Relaxed surfaces of VPd3 (I4/mmm)

Miller indices refer to the conventional cell with roughly a = 3.8 Å, c = 7.8 Å. A slab's termination, or an adsorbate's site, needn't be the most stable one. Unless it was free, the lattice is the bulk crystal's, which may come from another functional.

A (100) slab (36 Pd and 12 V atoms), relaxed in r2SCAN:
48
Lattice="7.698 0 0 0 7.8268 0 0 0 24.1825" pbc="T T F"
Pd 1.904 0 7.244
Pd 5.753 0 7.244
Pd 3.84 2.064 7.247
Pd 7.689 2.064 7.247
Pd 3.84 5.763 7.247
Pd 7.689 5.763 7.247
V 1.921 3.913 7.464
V 5.77 3.913 7.464
V 3.821 0 9.054
V 7.67 0 9.054
Pd 1.913 1.936 9.19
Pd 5.762 1.936 9.19
Pd 1.913 5.891 9.19
Pd 5.762 5.891 9.19
Pd 3.84 3.913 9.279
Pd 7.689 3.913 9.279
Pd 1.917 0 11.146
Pd 5.766 0 11.146
Pd 3.836 1.933 11.129
Pd 7.685 1.933 11.129
V 1.907 3.913 11.133
V 5.756 3.913 11.133
Pd 3.836 5.894 11.129
Pd 7.685 5.894 11.129
V 3.837 0 13.05
V 7.686 0 13.05
Pd 3.827 3.913 13.036
Pd 7.676 3.913 13.036
Pd 1.908 1.981 13.053
Pd 5.757 1.981 13.053
Pd 1.908 5.846 13.053
Pd 5.757 5.846 13.053
Pd 1.904 0 14.904
Pd 5.753 0 14.904
Pd 3.83 1.977 14.993
Pd 7.679 1.977 14.993
Pd 3.83 5.85 14.993
Pd 7.679 5.85 14.993
V 1.923 3.913 15.129
V 5.772 3.913 15.129
V 3.823 0 16.718
V 7.672 0 16.718
Pd 1.904 1.849 16.935
Pd 5.753 1.849 16.935
Pd 3.84 3.913 16.939
Pd 7.689 3.913 16.939
Pd 1.904 5.978 16.935
Pd 5.753 5.978 16.935

A (312) slab (30 Pd and 10 V atoms), relaxed in r2SCAN:
40
Lattice="4.7685 0 0 1.4588 10.4673 0 0 0 25.0139" pbc="T T F"
Pd 2.641 2.125 7.303
Pd 1.429 4.608 7.31
Pd 5.542 7.297 7.372
V 4.699 9.93 7.506
Pd 0.838 0.285 8.316
Pd 3.15 8.124 8.316
Pd 3.846 5.405 8.364
V 4.816 2.881 8.535
V 1.529 6.099 9.528
Pd 3.241 0.908 9.637
Pd 2.411 3.501 9.625
Pd 5.58 8.768 9.631
Pd 3.901 6.866 10.701
V 3.135 9.442 10.725
Pd 0.837 1.62 10.768
Pd 4.78 4.27 10.753
Pd 2.396 4.936 11.934
Pd 1.528 7.531 11.931
V 3.225 2.321 11.955
Pd 5.522 10.178 11.958
Pd 1.684 0.444 13.083
Pd 0.817 3.04 13.08
V 4.755 5.654 13.059
Pd 3.917 8.264 13.056
Pd 2.375 6.355 14.246
Pd 4.079 1.109 14.313
Pd 3.2 3.705 14.261
V 1.536 9 14.289
Pd 0.801 4.474 15.389
Pd 4.739 7.067 15.377
Pd 3.859 9.674 15.383
V 1.683 1.876 15.485
V 3.164 5.094 16.479
Pd 4.134 2.57 16.65
Pd 2.374 7.69 16.698
Pd 1.521 10.319 16.698
V 4.74 8.512 17.508
Pd 2.439 0.678 17.642
Pd 1.782 3.367 17.704
Pd 5.339 5.85 17.711

A (102) slab (48 Pd and 16 V atoms), relaxed in r2SCAN:
64
Lattice="7.698 0 0 -0.0169 10.9781 0 0 0 24.1645" pbc="T T F"
Pd 1.936 1.573 7.319
Pd 5.785 1.573 7.319
Pd 1.925 4.23 7.321
Pd 5.774 4.23 7.321
Pd 1.923 7.067 7.348
Pd 5.772 7.067 7.348
V 1.927 9.758 7.511
V 5.776 9.758 7.511
Pd 0.015 0.181 8.617
Pd 3.864 0.181 8.617
V 0.019 2.943 8.635
V 3.867 2.943 8.635
Pd 0.001 8.437 8.551
Pd 3.85 8.437 8.551
Pd 0.001 5.687 8.656
Pd 3.85 5.687 8.656
Pd 1.944 1.548 10.016
Pd 5.793 1.548 10.016
Pd 1.936 4.293 10.022
Pd 5.785 4.293 10.022
V 1.928 7.039 9.982
V 5.777 7.039 9.982
Pd 1.925 9.794 10.07
Pd 5.774 9.794 10.07
Pd 0.016 2.934 11.406
Pd 3.865 2.934 11.406
Pd 0.01 5.68 11.39
Pd 3.859 5.68 11.39
Pd 0.003 8.416 11.385
Pd 3.852 8.416 11.385
V 0.01 0.167 11.459
V 3.859 0.167 11.459
V 1.944 4.337 12.706
V 5.793 4.337 12.706
Pd 1.938 1.57 12.758
Pd 5.787 1.57 12.758
Pd 1.934 7.066 12.779
Pd 5.783 7.066 12.779
Pd 1.927 9.802 12.775
Pd 5.776 9.802 12.775
Pd 0.018 0.211 14.142
Pd 3.867 0.211 14.142
Pd 0.01 2.956 14.149
Pd 3.859 2.956 14.149
Pd 0.012 5.688 14.095
Pd 3.861 5.688 14.095
V 0.01 8.443 14.183
V 3.859 8.443 14.183
V 1.936 1.561 15.529
V 5.785 1.561 15.529
Pd 1.939 4.323 15.548
Pd 5.788 4.323 15.548
Pd 1.936 9.795 15.508
Pd 5.785 9.795 15.508
Pd 1.936 7.045 15.614
Pd 5.785 7.045 15.614
V 0.01 5.724 16.653
V 3.859 5.724 16.653
Pd 0.029 0.274 16.844
Pd 3.878 0.274 16.844
Pd 0.018 2.931 16.845
Pd 3.867 2.931 16.845
Pd 0.014 8.415 16.816
Pd 3.863 8.415 16.816

A (215) slab (54 Pd and 18 V atoms), relaxed in r2SCAN:
72
Lattice="7.2321 0 0 -2.9789 13.8388 0 0 0 24.987" pbc="T T F"
Pd 2.337 12.344 7.423
Pd 4.557 4.396 7.683
Pd -0.529 11.38 7.685
Pd 6.632 2.691 8.138
V 2.108 3.542 8.066
V 4.164 10.576 8.078
Pd 1.54 9.735 8.17
Pd 4.096 1.864 8.37
Pd -1.014 8.864 8.413
Pd 1.479 1.07 8.717
Pd 3.605 8.054 8.717
V 6.125 0.26 9.127
V 0.995 7.242 9.164
Pd 5.619 6.355 9.271
Pd 0.528 13.237 9.331
Pd 2.987 5.558 9.497
Pd -2.104 12.451 9.553
Pd 0.447 4.664 9.761
Pd 2.572 11.551 9.98
V 5.109 3.753 10.086
V -0.019 10.671 10.125
Pd 2.536 2.946 10.492
Pd 4.652 9.851 10.541
Pd -0.045 2.109 10.731
Pd 2.051 9.005 10.766
Pd 4.584 1.241 11.04
Pd -0.564 8.158 11.104
V 1.973 0.381 11.307
V 4.093 7.298 11.288
Pd 1.498 6.444 11.639
Pd 3.627 13.392 11.657
Pd -1.085 5.584 11.838
Pd 1.011 12.554 11.93
Pd 3.562 4.774 12.175
Pd -1.559 11.7 12.209
V 0.969 3.934 12.47
V 3.082 10.842 12.517
Pd 5.61 3.076 12.778
Pd 0.489 10.002 12.812
Pd 3.04 2.222 13.057
Pd 5.136 9.192 13.149
Pd 0.424 1.384 13.33
Pd 2.552 8.332 13.348
V 5.057 0.557 13.68
V -0.042 7.478 13.699
Pd 4.614 6.618 13.884
Pd -0.533 13.535 13.948
Pd 2 5.771 14.222
Pd 4.096 12.667 14.256
Pd -0.602 4.926 14.447
Pd 1.515 11.83 14.495
V 4.07 4.105 14.862
V -1.058 11.023 14.901
Pd 1.478 3.225 15.007
Pd 3.604 10.112 15.226
Pd 6.154 2.325 15.434
Pd 1.063 9.218 15.49
Pd 3.523 1.539 15.656
Pd -1.568 8.421 15.717
V 3.055 7.534 15.823
V 0.905 0.677 15.86
Pd 0.446 6.722 16.27
Pd 2.572 13.706 16.27
Pd 5.064 5.912 16.574
Pd -0.045 12.912 16.617
Pd 2.511 5.041 16.817
Pd -2.581 12.085 16.849
V -0.114 4.2 16.909
V 1.942 11.234 16.922
Pd 4.579 3.396 17.302
Pd -0.507 10.38 17.304
Pd 1.713 2.432 17.564

A (215) slab (54 Pd and 18 V atoms), relaxed in r2SCAN:
72
Lattice="7.2321 0 0 -2.9789 13.8388 0 0 0 25.5663" pbc="T T F"
Pd 5.589 0.86 7.408
V 3.136 0.006 7.804
Pd -2.549 13.025 7.873
Pd 2.135 12.157 8.1
Pd 0.211 5.456 8.286
Pd 4.581 4.512 8.529
Pd -0.488 11.357 8.477
V 2.019 3.679 8.931
V 4.161 10.595 8.882
Pd -0.593 2.844 8.99
Pd 1.53 9.66 9.027
Pd 4.007 2.015 9.202
Pd -1.022 8.843 9.256
Pd 1.461 1.156 9.494
Pd 3.606 8.016 9.576
V 6.135 0.238 9.82
V 1.002 7.191 9.993
Pd 5.631 6.339 10.197
Pd 0.571 13.269 10.219
Pd 2.985 5.54 10.388
Pd -2.012 12.455 10.486
Pd 0.439 4.611 10.831
Pd 2.608 11.571 10.776
V 5.091 3.783 10.995
V 0.007 10.668 10.982
Pd 2.524 2.914 11.373
Pd 4.657 9.854 11.356
Pd -0.074 2.046 11.586
Pd 2.065 9.02 11.599
Pd 4.572 1.255 11.915
Pd -0.537 8.164 11.922
V 1.985 0.399 12.201
V 4.092 7.315 12.165
Pd 1.504 6.481 12.511
Pd 3.634 13.385 12.53
Pd -1.087 5.636 12.799
Pd 1.05 12.533 12.768
Pd 3.56 4.784 13.036
Pd -1.542 11.688 13.055
V 0.956 3.931 13.365
V 3.103 10.854 13.402
Pd 0.5 10.005 13.644
Pd 5.602 3.075 13.652
Pd 3.015 2.285 13.981
Pd 5.129 9.149 13.967
Pd 0.417 1.416 14.194
Pd 2.538 8.315 14.211
V 5.083 0.547 14.571
V -0.044 7.501 14.585
Pd -0.476 13.558 14.736
Pd 4.587 6.598 14.79
Pd 1.975 5.714 15.081
Pd 4.21 12.629 15.178
Pd -0.608 4.9 15.348
Pd 1.564 11.83 15.37
V -1.04 10.977 15.574
V 4.039 4.092 15.747
Pd 3.588 10.153 15.99
Pd 1.481 3.174 16.073
Pd 0.985 9.326 16.31
Pd 6.167 2.315 16.364
Pd -1.567 8.508 16.539
V 0.922 0.651 16.635
Pd 3.534 1.485 16.576
V 3.034 7.574 16.684
Pd 2.614 13.656 17.038
Pd 0.451 6.811 17.09
Pd -0.248 12.713 17.281
Pd 5.06 6.012 17.466
Pd 2.511 5.144 17.693
V -0.195 4.324 17.763
Pd 4.585 3.47 18.159
